Relaxed structures: P-3m1 MgI2(0001) on P63mc CdSe(11-20)

10 cells of MgI2(0001) on 3 of CdSe(11-20), with [1-100] along [1-100]; the film is strained by +4.2% and +1.8% in the plane and −1.7% along its normal. The learned potential PET-MAD placed the film on the substrate, for up to three pairs of terminations. DFT then relaxed up to 6 Å on each side of the interface, with the rest of the substrate held and the rest of the film rigid, and the same atoms of each slab alone.

The interface (66 Cd, 60 I, 30 Mg and 66 Se atoms), relaxed in r2SCAN+rVV10:
222
Lattice="0 7.4971 0 -21.146 0 0 0 0 56" pbc="T T F"
Se -20.407 2.359 7.009
Se -13.358 2.359 7.009
Se -6.309 2.359 7.009
Se -16.883 5.131 7.009
Se -9.834 5.131 7.009
Se -2.785 5.131 7.009
Cd -18.004 2.926 7.705
Cd -10.955 2.926 7.705
Cd -3.907 2.926 7.705
Cd -14.477 4.565 7.704
Cd -7.428 4.565 7.704
Cd -0.38 4.565 7.704
Cd -17.646 6.252 9.249
Cd -10.597 6.252 9.249
Cd -3.549 6.252 9.249
Cd -14.12 1.241 9.25
Cd -7.071 1.241 9.25
Cd -0.022 1.241 9.25
Se -16.798 1.275 9.345
Se -9.749 1.275 9.345
Se -2.7 1.275 9.345
Se -20.323 6.218 9.343
Se -13.274 6.218 9.343
Se -6.225 6.218 9.343
Se -20.309 2.482 11.458
Cd -17.653 2.511 11.524
Se -13.26 2.482 11.458
Cd -10.605 2.511 11.524
Se -6.212 2.482 11.458
Cd -3.556 2.511 11.524
Se -16.785 5.013 11.459
Cd -14.129 4.984 11.525
Se -9.737 5.013 11.459
Cd -7.08 4.984 11.525
Se -2.688 5.013 11.459
Cd -0.031 4.984 11.525
Se -16.752 1.25 13.645
Cd -14.099 1.25 13.645
Se -9.703 1.25 13.645
Cd -7.05 1.25 13.645
Se -2.654 1.25 13.645
Cd -0.002 1.25 13.645
Se -20.276 6.248 13.645
Cd -17.623 6.248 13.645
Se -13.227 6.248 13.645
Cd -10.575 6.248 13.645
Se -6.179 6.248 13.645
Cd -3.526 6.248 13.645
Se -20.276 2.499 15.809
Cd -17.623 2.499 15.809
Se -13.227 2.499 15.809
Cd -10.575 2.499 15.809
Se -6.179 2.499 15.809
Cd -3.526 2.499 15.809
Se -16.752 4.998 15.809
Cd -14.099 4.998 15.809
Se -9.703 4.998 15.809
Cd -7.05 4.998 15.809
Se -2.654 4.998 15.809
Cd -0.002 4.998 15.809
Se -16.752 1.25 17.973
Cd -14.099 1.25 17.973
Se -9.703 1.25 17.973
Cd -7.05 1.25 17.973
Se -2.654 1.25 17.973
Cd -0.002 1.25 17.973
Se -20.276 6.248 17.973
Cd -17.623 6.248 17.973
Se -13.227 6.248 17.973
Cd -10.575 6.248 17.973
Se -6.179 6.248 17.973
Cd -3.526 6.248 17.973
Se -20.276 2.499 20.138
Cd -17.623 2.499 20.138
Se -13.227 2.499 20.138
Cd -10.575 2.499 20.138
Se -6.179 2.499 20.138
Cd -3.526 2.499 20.138
Se -16.752 4.998 20.138
Cd -14.099 4.998 20.138
Se -9.703 4.998 20.138
Cd -7.05 4.998 20.138
Se -2.654 4.998 20.138
Cd -0.002 4.998 20.138
Se -16.752 1.25 22.302
Cd -14.099 1.25 22.302
Se -9.703 1.25 22.302
Cd -7.05 1.25 22.302
Se -2.654 1.25 22.302
Cd -0.002 1.25 22.302
Se -20.276 6.248 22.302
Cd -17.623 6.248 22.302
Se -13.227 6.248 22.302
Cd -10.575 6.248 22.302
Se -6.179 6.248 22.302
Cd -3.526 6.248 22.302
Cd -17.662 2.515 24.418
Cd -10.585 2.521 24.425
Cd -3.536 2.503 24.441
Cd -14.13 4.974 24.415
Cd -7.052 4.987 24.44
Cd -0.031 4.993 24.434
Se -20.314 2.486 24.489
Se -13.24 2.484 24.469
Se -6.196 2.48 24.489
Se -16.783 5.013 24.477
Se -9.711 5.018 24.474
Se -2.688 5.015 24.494
Cd -14.113 1.216 26.645
Se -16.786 1.301 26.597
Se -9.737 1.287 26.604
Se -2.682 1.271 26.626
Se -20.308 6.213 26.62
Se -13.263 6.198 26.59
Se -6.211 6.223 26.627
Cd -7.062 1.246 26.697
Cd 0.001 1.237 26.705
Cd -3.53 6.245 26.717
Cd -17.631 6.28 26.669
Cd -10.592 6.266 26.66
Cd -10.938 2.937 28.25
Cd -3.893 2.917 28.275
Cd -17.948 2.973 28.26
Cd -14.44 4.539 28.251
Cd -7.431 4.582 28.274
Cd -0.346 4.553 28.283
Se -20.342 2.348 28.936
Se -13.341 2.304 28.887
Se -6.313 2.364 28.941
Se -2.757 5.122 28.95
Se -16.832 5.195 28.907
Se -9.85 5.169 28.91
I -11.189 0.013 32.227
I -2.728 0.035 32.227
I -19.648 7.463 32.241
I -15.415 7.496 32.236
I -6.962 7.47 32.237
I -17.547 3.701 32.299
I -9.065 3.717 32.285
I -13.301 3.797 32.285
I -4.834 3.765 32.264
I -0.63 3.773 32.271
Mg -4.841 1.253 33.848
Mg -17.533 1.23 33.875
Mg -13.304 1.245 33.853
Mg -9.076 1.241 33.866
Mg -0.616 1.246 33.851
Mg -19.661 4.993 33.886
Mg -15.416 5.007 33.884
Mg -11.19 5.012 33.874
Mg -6.952 4.998 33.879
Mg -2.736 5.009 33.867
I -19.662 2.469 35.495
I -15.409 2.482 35.492
I -11.195 2.489 35.485
I -6.947 2.471 35.485
I -2.733 2.49 35.482
I -17.536 6.228 35.492
I -9.079 6.235 35.483
I -4.837 6.25 35.484
I -0.629 6.247 35.489
I -13.302 6.264 35.502
I -19.647 0.008 38.991
I -15.418 0.008 38.991
I -11.189 0.008 38.991
I -6.96 0.008 38.991
I -2.73 0.008 38.991
I -17.533 3.756 38.991
I -13.304 3.756 38.991
I -9.074 3.756 38.991
I -4.845 3.756 38.991
I -0.616 3.756 38.991
Mg -17.533 1.252 40.616
Mg -13.304 1.252 40.616
Mg -9.075 1.252 40.616
Mg -4.845 1.252 40.616
Mg -0.616 1.252 40.616
Mg -19.648 5 40.616
Mg -15.418 5 40.616
Mg -11.189 5 40.616
Mg -6.96 5 40.616
Mg -2.731 5 40.616
I -19.648 2.495 42.241
I -15.418 2.495 42.241
I -11.189 2.495 42.241
I -6.96 2.495 42.241
I -2.731 2.495 42.241
I -17.533 6.244 42.241
I -13.304 6.244 42.241
I -9.075 6.244 42.241
I -4.845 6.244 42.241
I -0.616 6.244 42.241
I -19.652 0.012 45.756
I -15.423 0.012 45.756
I -11.194 0.012 45.756
I -6.965 0.012 45.756
I -2.735 0.012 45.756
I -17.538 3.761 45.756
I -13.308 3.761 45.756
I -9.079 3.761 45.756
I -4.85 3.761 45.756
I -0.621 3.761 45.756
Mg -17.538 1.253 47.377
Mg -13.309 1.253 47.377
Mg -9.08 1.253 47.377
Mg -4.85 1.253 47.377
Mg -0.621 1.253 47.377
Mg -19.653 5.002 47.377
Mg -15.423 5.002 47.377
Mg -11.194 5.002 47.377
Mg -6.965 5.002 47.377
Mg -2.736 5.002 47.377
I -19.651 2.5 48.991
I -15.422 2.5 48.991
I -11.192 2.5 48.991
I -6.963 2.5 48.991
I -2.734 2.5 48.991
I -17.536 6.249 48.991
I -13.307 6.249 48.991
I -9.078 6.249 48.991
I -4.849 6.249 48.991
I -0.619 6.249 48.991

The strained slab of P-3m1 MgI2(0001) alone (60 I and 30 Mg atoms), relaxed in r2SCAN+rVV10:
90
Lattice="0 7.4971 0 -21.146 0 0 0 0 30.24" pbc="T T F"
I -19.65 -0.001 6.748
I -15.423 0 6.746
I -11.191 0.002 6.747
I -2.733 0.001 6.747
I -17.536 3.747 6.748
I -13.307 3.748 6.746
I -9.079 3.747 6.748
I -4.848 3.747 6.747
I -0.619 3.748 6.747
I -6.964 7.496 6.748
Mg -17.536 1.246 8.364
Mg -13.308 1.246 8.361
Mg -9.078 1.246 8.363
Mg -4.849 1.247 8.362
Mg -0.619 1.247 8.363
Mg -19.651 4.994 8.363
Mg -15.421 4.995 8.363
Mg -11.194 4.995 8.362
Mg -6.963 4.994 8.363
Mg -2.735 4.996 8.362
I -19.651 2.484 9.985
I -15.421 2.485 9.984
I -11.194 2.485 9.983
I -6.963 2.484 9.985
I -2.734 2.486 9.984
I -17.536 6.232 9.984
I -13.308 6.235 9.986
I -9.079 6.233 9.983
I -4.849 6.234 9.984
I -0.62 6.234 9.984
I -19.647 0.008 13.494
I -15.418 0.008 13.494
I -11.189 0.008 13.494
I -6.96 0.008 13.494
I -2.73 0.008 13.494
I -17.533 3.756 13.494
I -13.304 3.756 13.494
I -9.074 3.756 13.494
I -4.845 3.756 13.494
I -0.616 3.756 13.494
Mg -17.533 1.252 15.119
Mg -13.304 1.252 15.119
Mg -9.075 1.252 15.119
Mg -4.845 1.252 15.119
Mg -0.616 1.252 15.119
Mg -19.648 5 15.119
Mg -15.418 5 15.119
Mg -11.189 5 15.119
Mg -6.96 5 15.119
Mg -2.731 5 15.119
I -19.648 2.495 16.744
I -15.418 2.495 16.744
I -11.189 2.495 16.744
I -6.96 2.495 16.744
I -2.731 2.495 16.744
I -17.533 6.244 16.744
I -13.304 6.244 16.744
I -9.075 6.244 16.744
I -4.845 6.244 16.744
I -0.616 6.244 16.744
I -19.652 0.012 20.259
I -15.423 0.012 20.259
I -11.194 0.012 20.259
I -6.965 0.012 20.259
I -2.735 0.012 20.259
I -17.538 3.761 20.259
I -13.308 3.761 20.259
I -9.079 3.761 20.259
I -4.85 3.761 20.259
I -0.621 3.761 20.259
Mg -17.538 1.253 21.88
Mg -13.309 1.253 21.88
Mg -9.08 1.253 21.88
Mg -4.85 1.253 21.88
Mg -0.621 1.253 21.88
Mg -19.653 5.002 21.88
Mg -15.423 5.002 21.88
Mg -11.194 5.002 21.88
Mg -6.965 5.002 21.88
Mg -2.736 5.002 21.88
I -19.651 2.5 23.494
I -15.422 2.5 23.494
I -11.192 2.5 23.494
I -6.963 2.5 23.494
I -2.734 2.5 23.494
I -17.536 6.249 23.494
I -13.307 6.249 23.494
I -9.078 6.249 23.494
I -4.849 6.249 23.494
I -0.619 6.249 23.494
